Relaxed surfaces of Na3Ti8B18 (R-3m)

Miller indices refer to the conventional cell with roughly a = 3.0 Å, c = 108.9 Å. A slab's termination, or an adsorbate's site, needn't be the most stable one. Unless it was free, the lattice is the bulk crystal's, which may come from another functional.

A (1 0 -1 16) slab (90 B, 15 Na and 40 Ti atoms), relaxed in r2SCAN+rVV10 with the first 53 atoms held:
145
Lattice="3.0363 0 0 0 38.9758 0 0 0 26.9892" pbc="T T F"
B 1.518 4.687 11.32
B 0 16.312 11.534
B 1.518 23.211 11.692
Ti 1.518 18.09 11.788
B 0 30.145 11.836
Ti 0 25.024 11.932
B 0 19.9 12.029
B 1.518 37.08 11.98
B 0 5.003 12.138
Ti 1.518 31.959 12.076
Na 1.518 7.234 12.217
B 1.518 26.836 12.173
Ti 0 38.896 12.219
B 0 33.771 12.317
B 1.518 1.731 12.46
Na 1.518 10.973 12.654
B 1.518 20.215 12.847
B 0 27.151 12.991
Na 1.518 14.712 13.091
Ti 0 22.026 13.089
B 1.518 34.086 13.135
B 0 16.943 13.17
Ti 1.518 28.963 13.232
B 0 2.045 13.278
B 1.518 23.842 13.328
Ti 0 35.897 13.376
Ti 1.518 3.856 13.52
B 0 30.776 13.472
B 1.518 37.711 13.616
B 0 5.633 13.774
B 1.518 17.259 13.988
B 0 24.157 14.145
Ti 0 19.036 14.241
B 1.518 31.091 14.289
Ti 1.518 25.971 14.385
B 0 38.026 14.433
B 1.518 20.847 14.483
Ti 0 32.905 14.529
B 1.518 5.949 14.591
B 0 27.782 14.626
Ti 1.518 0.866 14.672
Na 0 8.18 14.67
B 1.518 34.717 14.77
B 0 2.677 14.914
Na 0 11.919 15.107
B 0 21.161 15.301
B 1.518 28.097 15.444
Na 0 15.658 15.544
Ti 1.518 22.972 15.542
B 1.518 17.889 15.623
B 0 35.032 15.588
B 1.518 2.992 15.732
Ti 0 29.909 15.685
Na 1.518 9.445 6.568
Na 1.518 13.064 7.544
B 0 31.999 7.658
B 1.518 38.893 7.808
B 1.518 18.483 8.018
B 1.518 32.227 8.124
Ti 0 20.134 8.206
B 0 25.394 8.162
B 0 0.145 8.276
Ti 1.518 27.037 8.367
B 1.518 21.812 8.491
Ti 0 34.117 8.543
B 0 15.066 8.58
B 0 28.78 8.65
Ti 1.518 2.045 8.652
B 1.518 35.766 8.792
B 1.518 15.391 8.946
B 0 3.599 8.974
B 0 22.273 9.127
Ti 0 17.258 9.278
B 1.518 29.16 9.323
Na 0 6.194 9.39
Ti 1.518 24.116 9.423
B 0 36.14 9.494
B 1.518 19.018 9.62
Ti 0 30.971 9.634
B 1.518 4.016 9.68
Na 0 9.92 9.67
B 0 25.904 9.773
B 1.518 32.836 9.839
Ti 1.518 37.918 9.79
B 0 0.784 9.987
B 0 19.311 10.417
Na 0 13.567 10.584
B 1.518 26.208 10.566
B 1.518 16.01 10.69
Ti 1.518 21.106 10.684
B 0 33.141 10.674
B 1.518 1.098 10.815
B 0 22.921 10.841
Ti 0 28.014 10.826
B 1.518 29.813 11.015
Ti 1.518 34.948 10.966
Ti 0 2.908 11.111
B 0 36.752 11.172
B 0 24.785 15.813
Ti 1.518 36.834 15.838
Ti 0 4.768 15.98
B 1.518 31.71 15.951
B 0 38.638 16.073
B 1.518 6.58 16.253
B 0 18.203 16.47
Ti 1.518 19.992 16.648
B 1.518 25.099 16.644
Ti 0 26.912 16.799
B 0 32.014 16.778
B 0 21.813 16.91
B 1.518 38.953 16.885
Ti 1.518 33.856 16.95
Ti 0 1.79 17.087
B 0 6.853 17.081
B 1.518 28.715 17.055
B 0 35.646 17.238
Na 1.518 9.268 17.296
B 1.518 3.577 17.381
B 1.518 22.132 17.703
B 0 29.033 17.852
B 0 18.964 18.119
Ti 0 23.917 18.06
B 1.518 35.973 18.061
B 0 3.867 18.212
Ti 1.518 30.816 18.195
Ti 0 37.78 18.217
Na 1.518 16.797 18.322
Ti 1.518 5.659 18.361
Na 1.518 12.909 18.379
B 1.518 25.76 18.357
B 0 32.634 18.476
B 1.518 0.554 18.597
B 1.518 19.405 18.808
B 0 7.392 18.875
B 0 26.226 18.988
Ti 0 21.04 19.147
B 1.518 33.095 19.13
B 0 0.962 19.268
B 1.518 7.726 19.303
B 1.518 22.681 19.301
Ti 1.518 27.917 19.266
Ti 0 34.696 19.31
Ti 1.518 2.607 19.452
B 0 29.564 19.459
Na 0 9.692 20.324

A (1 0 -1 13) slab (90 B, 15 Na and 40 Ti atoms), relaxed in r2SCAN+rVV10 with the first 51 atoms held:
145
Lattice="3.0363 0 0 -1.5181 38.1088 0 0 0 27.2429" pbc="T T F"
Ti 1.518 24.16 11.483
B 1.518 35.93 11.469
Ti 0 2.942 11.701
B 1.518 29.28 11.715
B 0 25.957 11.838
B 0 8.02 11.947
B 1.518 4.733 12.059
B 0 19.345 12.073
Ti 0 31.073 12.072
Na 1.518 10.241 12.17
B 0 36.192 12.305
Ti 1.518 21.102 12.441
B 1.518 32.868 12.428
B 1.518 26.218 12.675
Ti 1.518 37.984 12.662
Na 1.518 13.944 12.847
B 0 22.893 12.798
B 0 4.995 12.895
B 1.518 1.67 13.019
Ti 0 28.013 13.031
Ti 1.518 6.786 13.252
B 0 33.129 13.265
B 1.518 29.805 13.388
Na 1.518 17.647 13.523
B 0 8.544 13.62
B 1.518 23.155 13.635
Ti 1.518 34.924 13.621
B 0 19.869 13.746
B 0 1.931 13.855
Ti 0 24.946 13.992
B 0 36.717 13.978
Ti 1.518 3.728 14.21
B 0 30.067 14.225
B 1.518 26.743 14.347
B 1.518 8.806 14.457
B 0 5.519 14.568
B 1.518 20.131 14.582
Ti 1.518 31.859 14.581
Na 0 11.027 14.679
B 1.518 36.978 14.814
Ti 0 21.888 14.95
B 0 33.654 14.938
Ti 1.518 0.661 15.171
B 0 27.005 15.184
B 1.518 23.679 15.307
B 1.518 5.781 15.404
Na 0 14.73 15.356
B 0 2.456 15.528
Ti 1.518 28.799 15.54
Ti 0 7.572 15.762
B 1.518 33.916 15.774
Na 1.518 12.716 6.638
Ti 1.518 19.654 7.498
Na 1.518 16.401 7.62
B 1.518 24.79 7.738
B 1.518 31.418 7.666
B 0 21.233 7.836
Ti 1.518 36.508 7.772
B 0 3.487 7.964
Ti 0 26.414 8.05
B 0 38.088 8.06
Ti 1.518 5.112 8.229
B 0 31.591 8.162
B 1.518 28.125 8.446
B 1.518 21.644 8.52
B 0 0.395 8.742
B 0 6.72 8.676
B 0 18.494 8.653
Ti 1.518 33.409 8.682
Ti 0 23.448 8.912
B 0 35.175 8.947
Ti 1.518 2.182 9.144
B 0 28.463 9.145
Na 0 9.314 9.257
B 1.518 7.118 9.391
B 1.518 25.199 9.378
B 1.518 18.619 9.498
B 0 3.931 9.598
Ti 1.518 30.253 9.559
Na 0 13.135 9.76
B 1.518 35.439 9.787
B 0 32.077 9.905
Ti 0 20.356 9.976
B 0 25.442 10.194
Ti 0 37.204 10.191
B 1.518 22.157 10.253
B 1.518 4.198 10.411
B 0 0.906 10.479
Ti 1.518 27.222 10.571
B 1.518 32.346 10.745
Ti 0 5.991 10.791
Na 0 16.797 10.775
B 0 29.005 10.873
B 1.518 7.768 11.078
B 0 22.392 11.101
Ti 0 34.147 11.113
B 1.518 19.069 11.224
B 1.518 1.157 11.323
B 0 30.574 15.922
Na 0 18.43 16.129
B 0 23.968 16.145
Ti 0 35.692 16.131
B 1.518 9.333 16.173
B 1.518 20.661 16.28
B 1.518 2.722 16.368
Ti 1.518 25.751 16.444
B 1.518 37.493 16.498
Ti 0 4.502 16.668
B 0 27.526 16.828
B 1.518 30.82 16.767
B 0 9.569 17.02
B 1.518 6.27 17.05
B 0 20.904 17.12
Ti 0 32.637 17.052
Na 1.518 11.992 17.287
B 0 37.759 17.339
Ti 1.518 22.741 17.429
B 1.518 34.401 17.456
B 1.518 27.783 17.642
Ti 0 1.474 17.676
B 0 6.499 17.867
B 0 24.519 17.879
B 1.518 3.252 18.1
Ti 0 29.535 18.103
Ti 1.518 8.225 18.336
B 0 34.664 18.296
B 1.518 31.331 18.501
B 1.518 24.886 18.565
Ti 1.518 36.428 18.562
Na 1.518 15.462 18.67
B 0 3.584 18.802
B 0 10.051 18.804
Na 1.518 19.071 18.885
B 0 21.417 18.875
Ti 0 26.574 18.976
B 1.518 0.137 19.079
Ti 1.518 5.283 19.196
B 1.518 10.36 19.19
B 0 31.748 19.183
B 1.518 21.513 19.324
B 1.518 28.198 19.282
B 0 6.91 19.508
Ti 1.518 33.329 19.47
B 0 0.313 19.575
Na 0 12.266 20.32

A (1 0 -1 10) slab (72 B, 12 Na and 32 Ti atoms), relaxed in r2SCAN+rVV10 with the first 45 atoms held:
116
Lattice="3.0363 0 0 0 37.4068 0 0 0 24.8692" pbc="T T F"
Ti 1.518 32.765 10.543
B 1.518 10.183 10.576
B 1.518 24.555 10.719
Ti 0 5.339 10.842
B 0 27.881 10.818
B 0 34.532 11.019
B 1.518 0.45 11.119
Na 0 19.272 11.09
B 1.518 7.102 11.319
Ti 1.518 29.648 11.294
B 0 10.388 11.428
B 1.518 21.474 11.461
Ti 0 2.214 11.595
B 0 24.76 11.571
Na 1.518 12.589 11.799
B 0 31.412 11.771
B 1.518 34.737 11.871
Ti 1.518 26.523 12.047
B 1.518 3.981 12.071
B 0 7.307 12.171
B 0 21.679 12.313
Ti 0 36.503 12.347
B 0 28.292 12.523
Ti 1.518 9.07 12.648
B 1.518 31.617 12.623
Na 1.518 16.239 12.723
B 1.518 0.861 12.823
Ti 1.518 23.408 12.798
B 0 4.186 12.923
B 0 10.799 13.133
Ti 0 33.381 13.099
B 0 25.171 13.275
Ti 1.518 5.955 13.398
B 1.518 28.497 13.375
Na 1.518 19.888 13.646
B 1.518 35.148 13.575
B 0 1.066 13.675
B 0 7.718 13.875
Ti 0 30.264 13.851
B 1.518 11.004 13.985
B 0 22.09 14.017
B 1.518 25.376 14.127
Ti 1.518 2.83 14.151
B 1.518 32.028 14.327
Na 0 13.206 14.356
Na 1.518 15.285 6.492
B 1.518 30.546 7.601
Ti 1.518 7.861 7.654
B 0 27.072 7.676
Na 1.518 18.98 7.833
Ti 1.518 22.264 7.806
B 0 3.089 7.916
Ti 0 32.145 8.012
B 1.518 37.036 7.975
B 0 9.351 8.097
B 0 23.869 8.226
B 1.518 27.27 8.159
Ti 1.518 4.642 8.31
B 1.518 33.837 8.514
B 0 37.239 8.461
B 0 6.447 8.746
Ti 0 29.15 8.692
Na 0 11.898 8.844
B 1.518 9.697 8.87
B 0 21.018 8.884
Ti 1.518 1.702 8.993
B 1.518 24.153 8.978
B 0 34.113 9.246
B 1.518 30.842 9.263
Ti 0 25.881 9.532
B 0 3.379 9.572
B 1.518 6.665 9.597
Na 0 15.632 9.613
B 1.518 21.09 9.729
Ti 1.518 35.838 9.822
B 1.518 27.701 9.931
Ti 0 8.417 10.142
B 0 31.024 10.094
B 0 0.261 10.23
Ti 0 22.806 10.302
B 1.518 3.584 10.398
B 0 35.33 14.452
B 0 4.57 14.594
Ti 0 27.168 14.556
B 1.518 7.874 14.771
B 1.518 22.259 14.881
Ti 1.518 37.129 14.862
Ti 0 9.661 15.146
B 1.518 28.923 15.095
B 0 32.249 15.138
Ti 0 24.076 15.31
B 0 1.473 15.393
B 1.518 4.767 15.421
Ti 1.518 33.961 15.71
B 1.518 11.423 15.772
B 1.518 25.805 15.874
Ti 0 6.436 15.99
Na 0 16.731 16.008
B 0 29.129 15.955
B 0 35.73 16.214
B 1.518 1.682 16.253
B 0 11.617 16.258
Ti 1.518 30.968 16.393
Na 0 20.35 16.455
B 1.518 8.277 16.556
B 0 26.121 16.612
Ti 0 3.498 16.679
B 1.518 22.67 16.669
B 0 32.536 16.8
B 1.518 36.101 16.926
B 0 8.466 17.034
Ti 1.518 27.703 17.018
B 1.518 5.05 17.08
B 0 22.748 17.13
Ti 0 0.253 17.322
Na 1.518 13.495 17.444
